Relaxed structures: Fm-3m Rh(100) on P-3m1 BaMg2As2(0001)

12 cells of Rh(100) on 5 of BaMg2As2(0001), with [001] along [1-100]; the film is strained by +2.0% and −1.9% in the plane and +0.2% along its normal. The learned potential PET-MAD placed the film on the substrate, for up to three pairs of terminations. DFT then relaxed up to 6 Å on each side of the interface, with the rest of the substrate held and the rest of the film rigid, and the same atoms of each slab alone.

The interface (As30Ba15Mg30Rh84), relaxed in r2SCAN+rVV10:
159
Lattice="0 7.7389 0 -11.1701 -3.8694 0 0 0 48" pbc="T T F"
Mg -8.941 -2.578 6.742
Mg -6.707 1.292 6.742
Mg -2.239 1.292 6.742
Mg -4.473 5.161 6.742
Mg -0.004 5.161 6.742
As -6.705 -1.29 7.319
As -8.939 2.58 7.319
As -4.471 2.58 7.319
As -0.003 2.58 7.319
As -2.237 6.449 7.319
Ba -11.168 -3.865 9.516
Ba -8.934 0.005 9.516
Ba -4.466 0.005 9.516
Ba -6.7 3.874 9.516
Ba -2.232 3.874 9.516
As -8.936 -2.58 11.622
As -6.702 1.29 11.622
As -2.234 1.29 11.622
As -4.468 5.159 11.622
As 0 5.159 11.622
Mg -6.702 -1.29 12.421
Mg -8.936 2.58 12.421
Mg -4.468 2.58 12.421
Mg 0 2.58 12.421
Mg -2.234 6.449 12.421
Mg -8.936 -2.58 14.318
Mg -6.702 1.29 14.318
Mg -2.234 1.29 14.318
Mg -4.468 5.159 14.318
Mg 0 5.159 14.318
As -6.702 -1.29 15.116
As -8.936 2.58 15.116
As -4.468 2.58 15.116
As 0 2.58 15.116
As -2.234 6.449 15.116
Ba -8.936 0 17.234
Ba -4.468 0 17.234
Ba 0 0 17.234
Ba -6.702 3.869 17.234
Ba -2.234 3.869 17.234
As -8.936 -2.58 19.351
As -6.702 1.29 19.351
As -2.234 1.29 19.351
As -4.468 5.159 19.351
As 0 5.159 19.351
Mg -6.702 -1.29 20.15
Mg -8.936 2.58 20.15
Mg -4.468 2.58 20.15
Mg 0 2.58 20.15
Mg -2.234 6.449 20.15
Mg -8.936 -2.58 22.047
Mg -6.702 1.29 22.047
Mg -2.234 1.29 22.047
Mg -4.468 5.159 22.047
Mg 0 5.159 22.047
As -6.702 -1.29 22.845
As -8.936 2.58 22.845
As -4.468 2.58 22.845
As 0 2.58 22.845
As -2.234 6.449 22.845
Ba -8.938 0 24.675
Ba -4.416 -0.067 24.926
Ba -2.284 3.811 24.911
Ba -6.743 4.039 25.142
Ba -11.124 -3.666 25.215
As -11.107 1.283 26.329
As -6.77 1.278 26.33
Mg -8.939 1.834 27.999
Mg -10.842 -0.515 28.128
Mg -7.047 -0.522 28.125
Mg -5.107 1.737 28.205
Mg -1.612 5.604 28.202
As -8.945 -2.617 28.294
As -1.691 1.392 28.322
As -5.037 5.259 28.324
Rh -10.83 -2.417 29.891
Rh -7.063 -2.419 29.898
Rh -8.948 -0.414 29.929
Rh -5.189 -0.439 29.969
Rh -1.513 -0.421 30.049
Rh -3.365 1.492 30.049
Rh -8.946 3.396 30.034
Rh -5.206 3.449 30.048
Rh -1.541 3.428 29.961
Rh -3.358 5.363 30.044
Rh -10.809 1.499 30.06
Rh -7.086 1.498 30.062
Rh -8.948 -2.362 31.843
Rh -10.822 -0.446 31.841
Rh -7.072 -0.446 31.843
Rh -3.358 -0.444 31.884
Rh -8.947 1.467 31.879
Rh -5.223 1.482 31.877
Rh -1.469 1.511 31.908
Rh -10.814 3.422 31.879
Rh -7.081 3.427 31.878
Rh -3.365 3.428 31.882
Rh -5.253 5.377 31.909
Rh -1.502 5.352 31.878
Rh -8.947 -0.464 33.748
Rh -8.946 3.437 33.749
Rh -10.803 -2.375 33.765
Rh -7.093 -2.376 33.766
Rh -5.222 -0.449 33.766
Rh -1.497 -0.44 33.764
Rh -10.795 1.485 33.76
Rh -7.1 1.488 33.759
Rh -3.373 1.495 33.767
Rh -5.228 3.43 33.763
Rh -1.501 3.422 33.765
Rh -3.352 5.359 33.768
Rh -8.947 -2.379 35.655
Rh -10.809 -0.445 35.655
Rh -7.085 -0.445 35.655
Rh -3.362 -0.445 35.655
Rh -8.947 1.49 35.655
Rh -5.224 1.49 35.655
Rh -1.5 1.49 35.655
Rh -10.809 3.425 35.655
Rh -7.085 3.425 35.655
Rh -3.362 3.425 35.655
Rh -5.224 5.36 35.655
Rh -1.5 5.36 35.655
Rh -10.81 -2.378 37.55
Rh -7.087 -2.378 37.55
Rh -8.948 -0.444 37.55
Rh -5.225 -0.444 37.55
Rh -1.502 -0.444 37.55
Rh -10.81 1.491 37.55
Rh -7.087 1.491 37.55
Rh -3.364 1.491 37.55
Rh -8.948 3.426 37.55
Rh -5.225 3.426 37.55
Rh -1.502 3.426 37.55
Rh -3.364 5.36 37.55
Rh -8.949 -2.381 39.445
Rh -10.811 -0.446 39.445
Rh -7.087 -0.446 39.445
Rh -3.364 -0.446 39.445
Rh -8.949 1.488 39.445
Rh -5.226 1.488 39.445
Rh -1.502 1.488 39.445
Rh -10.811 3.423 39.445
Rh -7.087 3.423 39.445
Rh -3.364 3.423 39.445
Rh -5.226 5.358 39.445
Rh -1.502 5.358 39.445
Rh -10.809 -2.38 41.253
Rh -7.085 -2.38 41.253
Rh -8.947 -0.445 41.253
Rh -5.223 -0.445 41.253
Rh -1.5 -0.445 41.253
Rh -10.809 1.49 41.253
Rh -7.085 1.49 41.253
Rh -3.362 1.49 41.253
Rh -8.947 3.424 41.253
Rh -5.223 3.424 41.253
Rh -1.5 3.424 41.253
Rh -3.362 5.359 41.253

The strained slab of Fm-3m Rh(100) alone (Rh84), relaxed in r2SCAN+rVV10:
84
Lattice="0 7.7389 0 -11.1701 -3.8694 0 0 0 25.6" pbc="T T F"
Rh -10.809 -2.374 7.192
Rh -7.085 -2.374 7.192
Rh -8.947 -0.44 7.192
Rh -5.223 -0.44 7.192
Rh -1.5 -0.44 7.192
Rh -10.809 1.495 7.192
Rh -7.085 1.495 7.192
Rh -3.362 1.495 7.192
Rh -8.947 3.43 7.192
Rh -5.223 3.43 7.192
Rh -1.5 3.43 7.192
Rh -3.362 5.364 7.192
Rh -8.947 -2.375 9.011
Rh -10.808 -0.44 9.011
Rh -7.085 -0.44 9.011
Rh -3.362 -0.44 9.011
Rh -8.947 1.495 9.011
Rh -5.223 1.495 9.011
Rh -1.5 1.495 9.011
Rh -10.808 3.429 9.011
Rh -7.085 3.429 9.011
Rh -3.362 3.429 9.011
Rh -5.223 5.364 9.011
Rh -1.5 5.364 9.011
Rh -10.808 -2.374 10.907
Rh -7.085 -2.375 10.907
Rh -8.947 -0.44 10.907
Rh -5.223 -0.44 10.907
Rh -1.5 -0.44 10.907
Rh -10.808 1.495 10.907
Rh -7.085 1.495 10.907
Rh -3.362 1.495 10.907
Rh -8.947 3.43 10.907
Rh -5.223 3.43 10.907
Rh -1.5 3.43 10.907
Rh -3.362 5.364 10.907
Rh -8.947 -2.374 12.8
Rh -10.808 -0.44 12.8
Rh -7.085 -0.44 12.8
Rh -3.361 -0.44 12.8
Rh -8.947 1.495 12.8
Rh -5.223 1.495 12.8
Rh -1.5 1.495 12.8
Rh -10.808 3.43 12.8
Rh -7.085 3.43 12.8
Rh -3.361 3.43 12.8
Rh -5.223 5.364 12.8
Rh -1.5 5.364 12.8
Rh -10.81 -2.374 14.695
Rh -7.086 -2.374 14.695
Rh -8.948 -0.439 14.695
Rh -5.225 -0.439 14.695
Rh -1.501 -0.439 14.695
Rh -10.81 1.496 14.695
Rh -7.086 1.496 14.695
Rh -3.363 1.496 14.695
Rh -8.948 3.43 14.695
Rh -5.225 3.431 14.695
Rh -1.501 3.43 14.695
Rh -3.363 5.365 14.695
Rh -8.948 -2.376 16.59
Rh -10.81 -0.441 16.59
Rh -7.087 -0.441 16.59
Rh -3.363 -0.441 16.59
Rh -8.948 1.493 16.59
Rh -5.225 1.493 16.59
Rh -1.502 1.493 16.59
Rh -10.81 3.428 16.59
Rh -7.087 3.428 16.59
Rh -3.363 3.428 16.59
Rh -5.225 5.363 16.59
Rh -1.502 5.363 16.59
Rh -10.808 -2.375 18.398
Rh -7.085 -2.375 18.398
Rh -8.946 -0.44 18.398
Rh -5.223 -0.44 18.398
Rh -1.5 -0.44 18.398
Rh -10.808 1.495 18.398
Rh -7.085 1.495 18.398
Rh -3.361 1.495 18.398
Rh -8.946 3.429 18.398
Rh -5.223 3.429 18.398
Rh -1.5 3.429 18.398
Rh -3.361 5.364 18.398
